Relaxed structures from a DFT study of Al at the Σ7 (321)[-111] symmetric tilt grain boundary in fcc Rh

They can include metastable forms and reference structures, such as a clean host or a free molecule. Learned potentials proposed many of the starting structures, and made any amorphous part.

A periodic cell (AlRh143), relaxed in r2SCAN with the first 24 atoms held:
144
Lattice="8.7772 -4.1051 0 2.1943 8.2103 0 0 0 24.8754" pbc="T T T"
Rh 4.859 -0.434 0.525
Rh 2.664 3.671 0.525
Rh 9.247 3.671 0.525
Rh 2.851 1.184 0.847
Rh 9.433 1.184 0.847
Rh 7.239 5.289 0.847
Rh 9.316 -1.677 1.377
Rh 7.122 2.428 1.377
Rh 4.928 6.534 1.377
Rh 0.515 -0.152 1.903
Rh 7.097 -0.152 1.903
Rh 4.903 3.953 1.903
Rh 3.806 -0.152 22.973
Rh 1.611 3.953 22.973
Rh 8.194 3.953 22.973
Rh 6.025 -1.676 23.498
Rh 3.831 2.429 23.498
Rh 10.413 2.429 23.498
Rh 8.336 -2.921 24.029
Rh 6.142 1.184 24.029
Rh 3.947 5.289 24.029
Rh 1.568 -0.434 24.351
Rh 8.15 -0.434 24.351
Rh 5.956 3.671 24.351
Rh 7.134 -2.774 2.426
Rh 4.94 1.332 2.426
Rh 2.746 5.436 2.428
Rh 4.924 -1.332 2.947
Rh 2.731 2.774 2.946
Rh 9.315 2.774 2.948
Rh 2.728 0.14 3.411
Rh 9.31 0.139 3.41
Rh 7.116 4.246 3.411
Rh 0.545 1.613 3.937
Rh 7.128 1.614 3.937
Rh 4.934 5.721 3.943
Rh 7.129 -1.029 4.443
Rh 4.933 3.078 4.444
Rh 2.74 7.18 4.45
Rh 4.935 0.434 4.967
Rh 2.74 4.535 4.969
Rh 9.322 4.538 4.968
Rh 4.933 -2.211 5.472
Rh 2.739 1.893 5.468
Rh 9.321 1.889 5.47
Rh 2.735 -0.735 5.965
Rh 9.315 -0.743 5.96
Rh 7.117 3.362 5.953
Rh 0.545 0.74 6.487
Rh 7.13 0.739 6.487
Rh 4.931 4.843 6.494
Rh 7.12 -1.901 6.97
Rh 4.923 2.21 6.979
Rh 2.733 6.313 6.964
Rh 4.932 -0.434 7.48
Rh 2.728 3.664 7.487
Rh 9.313 3.659 7.477
Rh 2.732 1.019 8
Rh 9.312 1.015 8.014
Rh 7.117 5.125 8
Rh 9.318 -1.612 8.512
Rh 7.119 2.486 8.506
Rh 4.926 6.59 8.515
Rh 0.549 -0.154 9.023
Rh 7.12 -0.15 9.023
Rh 4.922 3.961 9.04
Rh 7.13 -2.783 9.491
Rh 4.925 1.343 9.511
Rh 2.727 5.432 9.508
Rh 4.932 -1.323 10.014
Rh 9.316 2.763 10.017
Rh 2.72 2.781 10.051
Rh 2.757 0.138 10.542
Rh 7.148 4.247 10.537
Rh 9.343 0.131 10.58
Rh 0.532 1.644 11.042
Rh 7.14 1.669 11.065
Rh 4.956 5.763 11.062
Rh 7.018 -1.18 11.593
Rh 4.82 2.95 11.616
Rh 2.625 7.044 11.581
Rh 5.006 0.439 11.914
Rh 9.376 4.539 11.912
Al 2.889 4.593 11.93
Rh 1.737 0.442 12.956
Rh 8.295 0.447 12.976
Rh 6.151 4.554 12.968
Rh 1.557 2.966 13.174
Rh 3.737 -1.185 13.288
Rh 8.127 2.921 13.3
Rh 6.06 -2.418 13.825
Rh 3.853 1.658 13.831
Rh 1.671 5.775 13.787
Rh 6.071 0.16 14.337
Rh 3.893 4.251 14.313
Rh 10.465 4.261 14.319
Rh 3.835 6.883 14.848
Rh 8.242 -1.323 14.861
Rh 6.037 2.779 14.864
Rh 1.658 1.343 15.362
Rh 8.245 1.329 15.392
Rh 6.047 5.441 15.387
Rh 3.856 -0.136 15.848
Rh 1.677 3.966 15.818
Rh 8.247 3.966 15.846
Rh 6.047 -1.607 16.373
Rh 3.844 2.491 16.374
Rh 10.429 2.495 16.366
Rh 8.234 -3.076 16.869
Rh 6.038 1.03 16.88
Rh 3.843 5.134 16.871
Rh 1.647 -0.43 17.392
Rh 8.236 -0.432 17.4
Rh 6.034 3.673 17.403
Rh 1.646 2.214 17.897
Rh 8.23 2.213 17.904
Rh 6.039 6.32 17.901
Rh 3.849 0.744 18.386
Rh 1.657 4.845 18.377
Rh 8.239 4.848 18.386
Rh 6.035 -0.739 18.925
Rh 3.838 3.368 18.922
Rh 10.421 3.365 18.917
Rh 8.237 -2.21 19.404
Rh 6.042 1.897 19.409
Rh 3.847 6.004 19.401
Rh 1.651 0.437 19.905
Rh 8.236 0.435 19.907
Rh 6.041 4.542 19.909
Rh 3.846 -1.023 20.432
Rh 1.651 3.081 20.431
Rh 8.234 3.081 20.433
Rh 6.035 -2.491 20.94
Rh 3.84 1.615 20.938
Rh 1.648 5.719 20.935
Rh 6.025 0.142 21.467
Rh 3.83 4.248 21.465
Rh 10.413 4.245 21.463
Rh 8.222 -1.331 21.927
Rh 6.026 2.776 21.928
Rh 3.832 6.881 21.925
Rh 1.65 1.332 22.448
Rh 8.234 1.332 22.448
Rh 6.038 5.438 22.45

A periodic cell (AlRh143), relaxed in r2SCAN with the first 24 atoms held:
144
Lattice="8.7772 -4.1051 0 2.1943 8.2103 0 0 0 24.8754" pbc="T T T"
Rh 4.859 -0.434 0.525
Rh 2.664 3.671 0.525
Rh 9.247 3.671 0.525
Rh 2.851 1.184 0.847
Rh 9.433 1.184 0.847
Rh 7.239 5.289 0.847
Rh 9.316 -1.677 1.377
Rh 7.122 2.428 1.377
Rh 4.928 6.534 1.377
Rh 0.515 -0.152 1.903
Rh 7.097 -0.152 1.903
Rh 4.903 3.953 1.903
Rh 3.806 -0.152 22.973
Rh 1.611 3.953 22.973
Rh 8.194 3.953 22.973
Rh 6.025 -1.676 23.498
Rh 3.831 2.429 23.498
Rh 10.413 2.429 23.498
Rh 8.336 -2.921 24.029
Rh 6.142 1.184 24.029
Rh 3.947 5.289 24.029
Rh 1.568 -0.434 24.351
Rh 8.15 -0.434 24.351
Rh 5.956 3.671 24.351
Rh 7.135 -2.769 2.421
Rh 4.941 1.336 2.422
Rh 2.747 5.441 2.423
Rh 4.926 -1.326 2.946
Rh 2.733 2.779 2.945
Rh 9.315 2.778 2.946
Rh 2.731 0.148 3.411
Rh 9.313 0.147 3.406
Rh 7.119 4.252 3.406
Rh 0.545 1.619 3.935
Rh 7.13 1.621 3.934
Rh 4.934 5.728 3.938
Rh 7.13 -1.019 4.44
Rh 4.937 3.088 4.441
Rh 2.743 7.191 4.441
Rh 4.937 0.444 4.965
Rh 2.744 4.55 4.964
Rh 9.324 4.548 4.962
Rh 4.937 -2.202 5.466
Rh 2.746 1.91 5.471
Rh 9.328 1.903 5.47
Rh 9.318 -0.73 5.948
Rh 7.123 3.375 5.946
Rh 2.733 -0.73 5.955
Rh 7.134 0.748 6.483
Rh 0.55 0.756 6.475
Rh 4.936 4.858 6.492
Rh 7.124 -1.884 6.967
Rh 4.935 2.225 6.973
Rh 2.735 6.33 6.975
Rh 4.929 -0.425 7.474
Rh 2.733 3.675 7.467
Rh 9.321 3.683 7.469
Rh 2.736 1.038 7.995
Rh 9.323 1.044 7.999
Rh 7.125 5.139 7.999
Rh 9.322 -1.595 8.503
Rh 7.111 2.501 8.491
Rh 4.927 6.606 8.508
Rh 0.56 -0.124 9.041
Rh 7.141 -0.127 9.027
Rh 4.94 3.986 9.043
Rh 7.137 -2.764 9.49
Rh 4.945 1.351 9.491
Rh 2.736 5.459 9.507
Rh 4.929 -1.317 10.009
Rh 2.734 2.8 10.014
Rh 9.306 2.796 9.997
Rh 2.769 0.164 10.52
Rh 9.361 0.178 10.55
Rh 7.167 4.27 10.54
Rh 0.561 1.7 11.054
Rh 7.137 1.683 11.062
Rh 4.935 5.819 11.079
Rh 7.016 -1.174 11.588
Rh 4.825 2.932 11.594
Al 2.573 7.036 11.585
Rh 5.01 0.44 11.907
Rh 9.422 4.54 11.9
Rh 2.818 4.561 11.926
Rh 1.733 0.385 12.921
Rh 8.304 0.428 12.964
Rh 6.121 4.54 12.959
Rh 3.764 -1.185 13.311
Rh 1.538 2.898 13.287
Rh 8.134 2.916 13.288
Rh 6.06 -2.454 13.825
Rh 3.86 1.664 13.82
Rh 1.647 5.723 13.863
Rh 6.067 0.136 14.331
Rh 3.873 4.244 14.332
Rh 10.461 4.219 14.326
Rh 8.233 -1.348 14.859
Rh 6.034 2.76 14.854
Rh 3.84 6.863 14.852
Rh 1.656 1.306 15.372
Rh 8.237 1.31 15.39
Rh 6.046 5.419 15.387
Rh 8.239 3.945 15.849
Rh 3.853 -0.153 15.854
Rh 1.656 3.936 15.869
Rh 6.041 -1.628 16.372
Rh 3.843 2.478 16.37
Rh 10.429 2.475 16.377
Rh 8.231 -3.098 16.872
Rh 6.033 1.012 16.878
Rh 3.841 5.116 16.882
Rh 1.644 -0.449 17.401
Rh 8.227 -0.449 17.406
Rh 6.032 3.657 17.402
Rh 1.645 2.197 17.902
Rh 8.227 2.198 17.907
Rh 6.032 6.304 17.906
Rh 3.847 0.729 18.389
Rh 1.653 4.836 18.396
Rh 8.236 4.834 18.387
Rh 6.032 -0.752 18.922
Rh 3.838 3.355 18.925
Rh 10.42 3.356 18.927
Rh 8.233 -2.222 19.407
Rh 6.039 1.885 19.409
Rh 3.846 5.991 19.411
Rh 1.651 0.426 19.91
Rh 8.232 0.426 19.912
Rh 6.04 4.532 19.909
Rh 3.843 -1.032 20.435
Rh 1.648 3.07 20.433
Rh 8.231 3.073 20.434
Rh 6.034 -2.498 20.939
Rh 3.84 1.608 20.94
Rh 1.645 5.712 20.941
Rh 6.023 0.136 21.467
Rh 3.829 4.241 21.468
Rh 10.411 4.242 21.468
Rh 8.219 -1.335 21.93
Rh 6.025 2.771 21.929
Rh 3.83 6.875 21.931
Rh 1.65 1.329 22.45
Rh 8.232 1.329 22.45
Rh 6.038 5.434 22.45

A periodic cell (AlRh143), relaxed in r2SCAN with the first 24 atoms held:
144
Lattice="8.7772 -4.1051 0 2.1943 8.2103 0 0 0 24.8754" pbc="T T T"
Rh 4.859 -0.434 0.525
Rh 2.664 3.671 0.525
Rh 9.247 3.671 0.525
Rh 2.851 1.184 0.847
Rh 9.433 1.184 0.847
Rh 7.239 5.289 0.847
Rh 9.316 -1.677 1.377
Rh 7.122 2.428 1.377
Rh 4.928 6.534 1.377
Rh 0.515 -0.152 1.903
Rh 7.097 -0.152 1.903
Rh 4.903 3.953 1.903
Rh 3.806 -0.152 22.973
Rh 1.611 3.953 22.973
Rh 8.194 3.953 22.973
Rh 6.025 -1.676 23.498
Rh 3.831 2.429 23.498
Rh 10.413 2.429 23.498
Rh 8.336 -2.921 24.029
Rh 6.142 1.184 24.029
Rh 3.947 5.289 24.029
Rh 1.568 -0.434 24.351
Rh 8.15 -0.434 24.351
Rh 5.956 3.671 24.351
Rh 7.135 -2.771 2.421
Rh 4.939 1.331 2.425
Rh 2.747 5.436 2.424
Rh 4.93 -1.33 2.95
Rh 2.734 2.773 2.947
Rh 9.322 2.778 2.95
Rh 2.73 0.14 3.407
Rh 9.312 0.141 3.411
Rh 7.119 4.246 3.405
Rh 0.545 1.615 3.939
Rh 7.135 1.618 3.92
Rh 4.938 5.715 3.934
Rh 7.131 -1.027 4.444
Rh 4.939 3.074 4.446
Rh 2.749 7.181 4.442
Rh 4.938 0.43 4.969
Rh 2.744 4.537 4.971
Rh 9.326 4.528 4.959
Rh 4.941 -2.211 5.466
Rh 2.745 1.89 5.473
Rh 9.325 1.888 5.471
Rh 2.725 -0.749 5.949
Rh 9.314 -0.741 5.957
Rh 7.128 3.361 5.952
Rh 0.549 0.741 6.489
Rh 7.13 0.733 6.498
Rh 4.946 4.843 6.492
Rh 7.125 -1.892 6.969
Rh 4.936 2.203 6.976
Rh 2.743 6.32 6.972
Rh 4.939 -0.44 7.484
Rh 2.736 3.666 7.479
Rh 9.318 3.668 7.474
Rh 2.748 1.019 8
Rh 9.309 1.02 8
Rh 7.13 5.143 8
Rh 9.314 -1.611 8.504
Rh 7.127 2.491 8.505
Rh 4.936 6.596 8.508
Rh 0.557 -0.143 9.026
Al 7.133 -0.143 9.036
Rh 4.944 3.961 9.037
Rh 7.135 -2.77 9.486
Rh 4.958 1.321 9.498
Rh 2.743 5.433 9.491
Rh 4.935 -1.335 10.021
Rh 2.726 2.781 10.015
Rh 9.313 2.759 10.022
Rh 2.777 0.151 10.532
Rh 9.348 0.151 10.543
Rh 7.163 4.253 10.54
Rh 7.143 1.65 11.051
Rh 0.556 1.672 11.054
Rh 4.937 5.774 11.064
Rh 7.056 -1.152 11.567
Rh 4.822 2.915 11.598
Rh 2.628 7.029 11.589
Rh 5.017 0.43 11.917
Rh 2.825 4.544 11.919
Rh 9.398 4.552 11.907
Rh 1.73 0.433 12.958
Rh 8.318 0.442 12.973
Rh 6.119 4.533 12.958
Rh 3.729 -1.191 13.279
Rh 1.537 2.917 13.278
Rh 8.129 2.931 13.289
Rh 6.047 -2.427 13.815
Rh 3.853 1.675 13.815
Rh 1.662 5.784 13.82
Rh 6.072 0.154 14.338
Rh 3.876 4.258 14.333
Rh 10.458 4.261 14.331
Rh 8.227 -1.33 14.864
Rh 6.034 2.773 14.861
Rh 3.84 6.881 14.863
Rh 1.657 1.33 15.382
Rh 8.242 1.333 15.388
Rh 6.045 5.437 15.382
Rh 3.854 -0.141 15.845
Rh 1.661 3.964 15.844
Rh 8.243 3.967 15.843
Rh 6.037 -1.611 16.373
Rh 3.843 2.493 16.371
Rh 10.427 2.495 16.373
Rh 8.229 -3.079 16.876
Rh 6.034 1.027 16.878
Rh 3.84 5.131 16.876
Rh 1.645 -0.434 17.402
Rh 8.227 -0.433 17.403
Rh 6.033 3.672 17.402
Rh 1.644 2.211 17.903
Rh 8.227 2.214 17.904
Rh 6.032 6.316 17.904
Rh 3.847 0.741 18.388
Rh 1.652 4.846 18.387
Rh 8.236 4.847 18.386
Rh 6.03 -0.74 18.925
Rh 3.836 3.365 18.923
Rh 10.419 3.365 18.924
Rh 8.233 -2.21 19.407
Rh 6.039 1.896 19.408
Rh 3.845 6 19.408
Rh 1.65 0.435 19.91
Rh 8.232 0.435 19.91
Rh 6.038 4.54 19.909
Rh 3.843 -1.025 20.434
Rh 1.649 3.08 20.433
Rh 8.231 3.08 20.434
Rh 6.034 -2.491 20.94
Rh 3.839 1.614 20.939
Rh 1.645 5.718 20.939
Rh 6.023 0.142 21.466
Rh 3.828 4.246 21.466
Rh 10.411 4.246 21.467
Rh 8.22 -1.33 21.928
Rh 6.025 2.775 21.929
Rh 3.83 6.88 21.929
Rh 1.65 1.332 22.45
Rh 8.232 1.332 22.449
Rh 6.038 5.437 22.45

A periodic cell (AlRh143), relaxed in r2SCAN with the first 24 atoms held:
144
Lattice="8.7772 -4.1051 0 2.1943 8.2103 0 0 0 24.8754" pbc="T T T"
Rh 4.859 -0.434 0.525
Rh 2.664 3.671 0.525
Rh 9.247 3.671 0.525
Rh 2.851 1.184 0.847
Rh 9.433 1.184 0.847
Rh 7.239 5.289 0.847
Rh 9.316 -1.677 1.377
Rh 7.122 2.428 1.377
Rh 4.928 6.534 1.377
Rh 0.515 -0.152 1.903
Rh 7.097 -0.152 1.903
Rh 4.903 3.953 1.903
Rh 3.806 -0.152 22.973
Rh 1.611 3.953 22.973
Rh 8.194 3.953 22.973
Rh 6.025 -1.676 23.498
Rh 3.831 2.429 23.498
Rh 10.413 2.429 23.498
Rh 8.336 -2.921 24.029
Rh 6.142 1.184 24.029
Rh 3.947 5.289 24.029
Rh 1.568 -0.434 24.351
Rh 8.15 -0.434 24.351
Rh 5.956 3.671 24.351
Rh 7.138 -2.775 2.425
Rh 4.942 1.333 2.425
Rh 2.749 5.436 2.424
Rh 4.931 -1.331 2.947
Rh 2.737 2.774 2.95
Rh 9.319 2.773 2.949
Rh 2.734 0.14 3.408
Rh 9.317 0.137 3.408
Rh 7.123 4.244 3.407
Rh 0.552 1.61 3.934
Rh 7.134 1.611 3.935
Rh 4.941 5.717 3.935
Rh 7.135 -1.029 4.44
Rh 4.944 3.075 4.443
Rh 2.749 7.182 4.44
Rh 4.945 0.431 4.968
Rh 2.755 4.539 4.968
Rh 9.334 4.537 4.969
Rh 4.946 -2.214 5.464
Rh 2.75 1.889 5.47
Rh 9.333 1.888 5.466
Rh 9.328 -0.74 5.933
Rh 7.132 3.356 5.948
Rh 2.741 -0.744 5.952
Rh 0.559 0.732 6.492
Rh 7.146 0.731 6.494
Rh 4.954 4.841 6.489
Rh 7.138 -1.9 6.969
Rh 4.943 2.204 6.975
Rh 2.744 6.293 6.965
Rh 4.94 -0.444 7.476
Rh 2.75 3.661 7.476
Rh 9.334 3.661 7.468
Rh 2.746 1.022 8.003
Rh 9.335 1.01 8.009
Rh 7.125 5.119 7.993
Rh 9.328 -1.621 8.496
Rh 7.147 2.486 8.507
Rh 4.945 6.597 8.505
Rh 0.569 -0.15 9.033
Rh 7.158 -0.152 9.034
Rh 4.969 3.962 9.029
Rh 7.146 -2.79 9.477
Rh 4.954 1.319 9.496
Rh 2.759 5.415 9.495
Rh 4.953 -1.34 10.015
Rh 2.753 2.764 10.015
Rh 9.335 2.778 10.013
Rh 2.774 0.155 10.547
Rh 9.361 0.104 10.598
Rh 7.184 4.258 10.553
Al 0.6 1.655 10.986
Rh 4.965 5.778 11.048
Rh 7.152 1.671 11.057
Rh 7.048 -1.175 11.576
Rh 4.84 2.909 11.6
Rh 2.648 7.015 11.584
Rh 5.032 0.433 11.922
Rh 2.856 4.546 11.914
Rh 9.466 4.546 11.903
Rh 1.684 0.478 12.936
Rh 8.283 0.461 12.982
Rh 6.105 4.544 12.964
Rh 3.715 -1.174 13.275
Rh 1.537 2.975 13.305
Rh 8.129 2.951 13.296
Rh 6.046 -2.423 13.788
Rh 3.83 1.675 13.808
Rh 1.65 5.787 13.809
Rh 6.049 0.156 14.346
Rh 3.865 4.262 14.341
Rh 10.436 4.266 14.358
Rh 8.209 -1.32 14.863
Rh 6.019 2.78 14.863
Rh 3.82 6.886 14.857
Rh 1.64 1.343 15.369
Rh 8.222 1.342 15.391
Rh 6.033 5.446 15.376
Rh 3.834 -0.134 15.844
Rh 1.645 3.973 15.856
Rh 8.225 3.973 15.852
Rh 6.022 -1.607 16.373
Rh 3.829 2.494 16.37
Rh 10.414 2.501 16.372
Rh 8.217 -3.07 16.88
Rh 6.021 1.032 16.879
Rh 3.83 5.141 16.874
Rh 1.633 -0.427 17.4
Rh 8.215 -0.428 17.404
Rh 6.021 3.678 17.402
Rh 1.634 2.216 17.907
Rh 8.216 2.218 17.908
Rh 6.022 6.322 17.902
Rh 3.837 0.746 18.388
Rh 1.645 4.851 18.385
Rh 8.226 4.851 18.39
Rh 6.021 -0.737 18.923
Rh 3.828 3.371 18.92
Rh 10.41 3.369 18.924
Rh 8.225 -2.207 19.41
Rh 6.03 1.9 19.409
Rh 3.837 6.004 19.407
Rh 1.642 0.437 19.91
Rh 8.227 0.439 19.909
Rh 6.032 4.544 19.909
Rh 3.836 -1.023 20.434
Rh 1.643 3.082 20.435
Rh 8.225 3.083 20.436
Rh 6.028 -2.488 20.941
Rh 3.835 1.616 20.938
Rh 1.64 5.721 20.939
Rh 6.019 0.143 21.465
Rh 3.825 4.249 21.465
Rh 10.408 4.248 21.467
Rh 8.216 -1.329 21.93
Rh 6.021 2.776 21.93
Rh 3.828 6.881 21.929
Rh 1.648 1.332 22.449
Rh 8.23 1.333 22.451
Rh 6.036 5.438 22.451

A periodic cell (AlRh143), relaxed in r2SCAN with the first 24 atoms held:
144
Lattice="8.7772 -4.1051 0 2.1943 8.2103 0 0 0 24.8754" pbc="T T T"
Rh 4.859 -0.434 0.525
Rh 2.664 3.671 0.525
Rh 9.247 3.671 0.525
Rh 2.851 1.184 0.847
Rh 9.433 1.184 0.847
Rh 7.239 5.289 0.847
Rh 9.316 -1.677 1.377
Rh 7.122 2.428 1.377
Rh 4.928 6.534 1.377
Rh 0.515 -0.152 1.903
Rh 7.097 -0.152 1.903
Rh 4.903 3.953 1.903
Rh 3.806 -0.152 22.973
Rh 1.611 3.953 22.973
Rh 8.194 3.953 22.973
Rh 6.025 -1.676 23.498
Rh 3.831 2.429 23.498
Rh 10.413 2.429 23.498
Rh 8.336 -2.921 24.029
Rh 6.142 1.184 24.029
Rh 3.947 5.289 24.029
Rh 1.568 -0.434 24.351
Rh 8.15 -0.434 24.351
Rh 5.956 3.671 24.351
Rh 7.137 -2.772 2.424
Rh 4.943 1.333 2.423
Rh 2.75 5.439 2.425
Rh 4.931 -1.331 2.947
Rh 2.735 2.777 2.947
Rh 9.318 2.773 2.948
Rh 2.734 0.142 3.406
Rh 9.315 0.14 3.405
Rh 7.121 4.244 3.408
Rh 0.551 1.615 3.933
Rh 7.132 1.612 3.934
Rh 4.94 5.718 3.935
Rh 7.139 -1.026 4.445
Rh 4.941 3.077 4.443
Rh 2.751 7.187 4.444
Rh 4.944 0.433 4.963
Rh 2.748 4.54 4.967
Rh 9.332 4.54 4.964
Rh 4.946 -2.216 5.463
Rh 2.746 1.893 5.467
Rh 9.332 1.897 5.453
Rh 2.748 -0.743 5.949
Rh 9.323 -0.742 5.952
Rh 7.13 3.359 5.952
Rh 0.557 0.726 6.477
Rh 7.142 0.736 6.491
Rh 4.946 4.844 6.49
Rh 7.135 -1.893 6.972
Rh 4.938 2.207 6.973
Rh 2.742 6.312 6.971
Rh 4.926 -0.444 7.468
Rh 2.741 3.67 7.476
Rh 9.331 3.665 7.474
Rh 2.744 1.028 7.999
Rh 9.335 1.016 7.998
Rh 7.14 5.129 7.996
Rh 9.336 -1.606 8.505
Rh 7.143 2.484 8.503
Rh 4.946 6.604 8.501
Rh 0.562 -0.141 9.029
Rh 7.155 -0.146 9.045
Rh 4.956 3.962 9.034
Rh 7.151 -2.766 9.491
Rh 4.967 1.32 9.492
Rh 2.755 5.433 9.493
Rh 4.934 -1.335 10.015
Rh 2.748 2.782 9.997
Rh 9.32 2.767 10.007
Rh 2.776 0.16 10.533
Rh 7.169 4.254 10.54
Al 9.335 0.137 10.572
Rh 0.549 1.684 11.042
Rh 7.163 1.675 11.06
Rh 4.947 5.781 11.053
Rh 7.015 -1.189 11.596
Rh 4.823 2.917 11.589
Rh 2.624 7.008 11.593
Rh 5.014 0.43 11.912
Rh 2.819 4.532 11.92
Rh 9.408 4.539 11.92
Rh 1.714 0.431 12.954
Rh 8.294 0.437 12.972
Rh 6.102 4.538 12.959
Rh 3.72 -1.186 13.277
Rh 1.512 2.912 13.268
Rh 8.109 2.922 13.286
Rh 6.035 -2.432 13.821
Rh 3.841 1.678 13.809
Rh 1.65 5.788 13.824
Rh 6.047 0.146 14.347
Rh 3.866 4.254 14.348
Rh 10.448 4.258 14.34
Rh 8.216 -1.332 14.863
Rh 6.022 2.771 14.862
Rh 3.829 6.879 14.863
Rh 1.648 1.333 15.377
Rh 8.231 1.333 15.39
Rh 6.037 5.437 15.382
Rh 3.842 -0.14 15.846
Rh 1.649 3.965 15.844
Rh 8.232 3.964 15.848
Rh 6.028 -1.614 16.377
Rh 3.833 2.493 16.372
Rh 10.418 2.493 16.374
Rh 8.22 -3.081 16.882
Rh 6.024 1.027 16.881
Rh 3.832 5.132 16.88
Rh 1.638 -0.433 17.401
Rh 8.219 -0.435 17.403
Rh 6.025 3.671 17.402
Rh 1.636 2.211 17.902
Rh 8.219 2.211 17.905
Rh 6.024 6.316 17.905
Rh 3.839 0.742 18.389
Rh 1.645 4.846 18.389
Rh 8.228 4.846 18.39
Rh 6.023 -0.741 18.926
Rh 3.83 3.365 18.924
Rh 10.412 3.365 18.926
Rh 8.228 -2.21 19.409
Rh 6.033 1.895 19.409
Rh 3.839 6 19.407
Rh 1.645 0.435 19.91
Rh 8.228 0.435 19.911
Rh 6.033 4.54 19.91
Rh 3.838 -1.026 20.435
Rh 1.644 3.079 20.434
Rh 8.227 3.079 20.435
Rh 6.03 -2.492 20.941
Rh 3.836 1.613 20.94
Rh 1.642 5.718 20.939
Rh 6.02 0.141 21.466
Rh 3.826 4.246 21.466
Rh 10.408 4.246 21.467
Rh 8.218 -1.331 21.93
Rh 6.023 2.774 21.93
Rh 3.828 6.88 21.929
Rh 1.648 1.331 22.45
Rh 8.231 1.331 22.451
Rh 6.036 5.437 22.451

A periodic cell (AlRh143), relaxed in r2SCAN with the first 24 atoms held:
144
Lattice="8.7772 -4.1051 0 2.1943 8.2103 0 0 0 24.8754" pbc="T T T"
Rh 4.859 -0.434 0.525
Rh 2.664 3.671 0.525
Rh 9.247 3.671 0.525
Rh 2.851 1.184 0.847
Rh 9.433 1.184 0.847
Rh 7.239 5.289 0.847
Rh 9.316 -1.677 1.377
Rh 7.122 2.428 1.377
Rh 4.928 6.534 1.377
Rh 0.515 -0.152 1.903
Rh 7.097 -0.152 1.903
Rh 4.903 3.953 1.903
Rh 3.806 -0.152 22.973
Rh 1.611 3.953 22.973
Rh 8.194 3.953 22.973
Rh 6.025 -1.676 23.498
Rh 3.831 2.429 23.498
Rh 10.413 2.429 23.498
Rh 8.336 -2.921 24.029
Rh 6.142 1.184 24.029
Rh 3.947 5.289 24.029
Rh 1.568 -0.434 24.351
Rh 8.15 -0.434 24.351
Rh 5.956 3.671 24.351
Rh 7.137 -2.772 2.423
Rh 4.942 1.334 2.425
Rh 2.748 5.437 2.427
Rh 4.93 -1.33 2.946
Rh 2.734 2.772 2.945
Rh 9.314 2.775 2.946
Rh 2.732 0.142 3.405
Rh 9.311 0.14 3.405
Rh 7.12 4.246 3.409
Rh 0.551 1.615 3.939
Rh 7.131 1.614 3.938
Rh 4.944 5.725 3.939
Rh 7.134 -1.026 4.44
Rh 4.939 3.081 4.445
Rh 2.745 7.187 4.439
Rh 2.749 4.547 4.942
Rh 4.939 0.437 4.969
Rh 9.33 4.537 4.964
Rh 4.947 -2.21 5.469
Rh 2.745 1.897 5.47
Rh 9.331 1.889 5.469
Rh 2.737 -0.747 5.948
Rh 9.322 -0.743 5.952
Rh 7.126 3.361 5.955
Rh 0.557 0.741 6.486
Rh 7.138 0.736 6.495
Rh 4.944 4.846 6.492
Rh 7.119 -1.901 6.969
Rh 4.931 2.21 6.974
Rh 2.742 6.312 6.972
Rh 4.933 -0.436 7.474
Rh 2.74 3.672 7.472
Rh 9.328 3.667 7.475
Rh 2.744 1.039 8.004
Rh 9.329 1.019 8.001
Rh 7.139 5.137 7.996
Rh 9.33 -1.609 8.508
Rh 7.131 2.488 8.507
Rh 4.937 6.599 8.506
Rh 0.564 -0.131 9.03
Rh 7.151 -0.146 9.038
Rh 4.943 3.956 9.018
Rh 7.149 -2.774 9.498
Rh 4.941 1.33 9.502
Rh 2.754 5.416 9.495
Rh 4.932 -1.328 10.012
Al 2.729 2.765 10.005
Rh 9.32 2.769 10.011
Rh 9.369 0.144 10.546
Rh 2.765 0.159 10.547
Rh 7.165 4.251 10.539
Rh 0.574 1.661 11.055
Rh 7.134 1.682 11.061
Rh 4.951 5.765 11.051
Rh 7.016 -1.198 11.594
Rh 4.796 2.925 11.576
Rh 2.63 7.018 11.588
Rh 5.021 0.436 11.919
Rh 2.836 4.533 11.916
Rh 9.411 4.526 11.917
Rh 1.721 0.422 12.97
Rh 8.302 0.43 12.958
Rh 6.111 4.531 12.959
Rh 3.723 -1.197 13.273
Rh 1.528 2.915 13.274
Rh 8.115 2.92 13.282
Rh 6.043 -2.433 13.817
Rh 3.843 1.669 13.818
Rh 1.647 5.772 13.816
Rh 6.062 0.147 14.335
Rh 3.873 4.25 14.34
Rh 10.45 4.25 14.341
Rh 8.22 -1.334 14.861
Rh 6.023 2.769 14.862
Rh 3.83 6.87 14.861
Rh 1.648 1.331 15.383
Rh 8.232 1.33 15.38
Rh 6.039 5.432 15.38
Rh 3.847 -0.145 15.844
Rh 1.653 3.961 15.845
Rh 8.236 3.961 15.848
Rh 6.031 -1.616 16.372
Rh 3.836 2.486 16.374
Rh 10.42 2.488 16.374
Rh 8.223 -3.082 16.878
Rh 6.029 1.023 16.876
Rh 3.834 5.128 16.88
Rh 1.639 -0.436 17.402
Rh 8.222 -0.437 17.402
Rh 6.027 3.668 17.403
Rh 1.639 2.208 17.905
Rh 8.221 2.207 17.903
Rh 6.027 6.313 17.902
Rh 3.842 0.738 18.388
Rh 1.648 4.843 18.388
Rh 8.23 4.843 18.388
Rh 6.026 -0.742 18.924
Rh 3.832 3.362 18.925
Rh 10.414 3.362 18.924
Rh 8.229 -2.213 19.408
Rh 6.035 1.892 19.408
Rh 3.841 5.998 19.408
Rh 1.646 0.433 19.91
Rh 8.229 0.433 19.91
Rh 6.035 4.538 19.91
Rh 3.84 -1.027 20.434
Rh 1.645 3.078 20.434
Rh 8.228 3.078 20.433
Rh 6.031 -2.493 20.94
Rh 3.837 1.612 20.939
Rh 1.642 5.717 20.939
Rh 6.021 0.14 21.466
Rh 3.826 4.245 21.467
Rh 10.409 4.245 21.466
Rh 8.218 -1.331 21.929
Rh 6.023 2.774 21.929
Rh 3.829 6.879 21.929
Rh 8.231 1.332 22.45
Rh 1.648 1.331 22.45
Rh 6.036 5.436 22.45
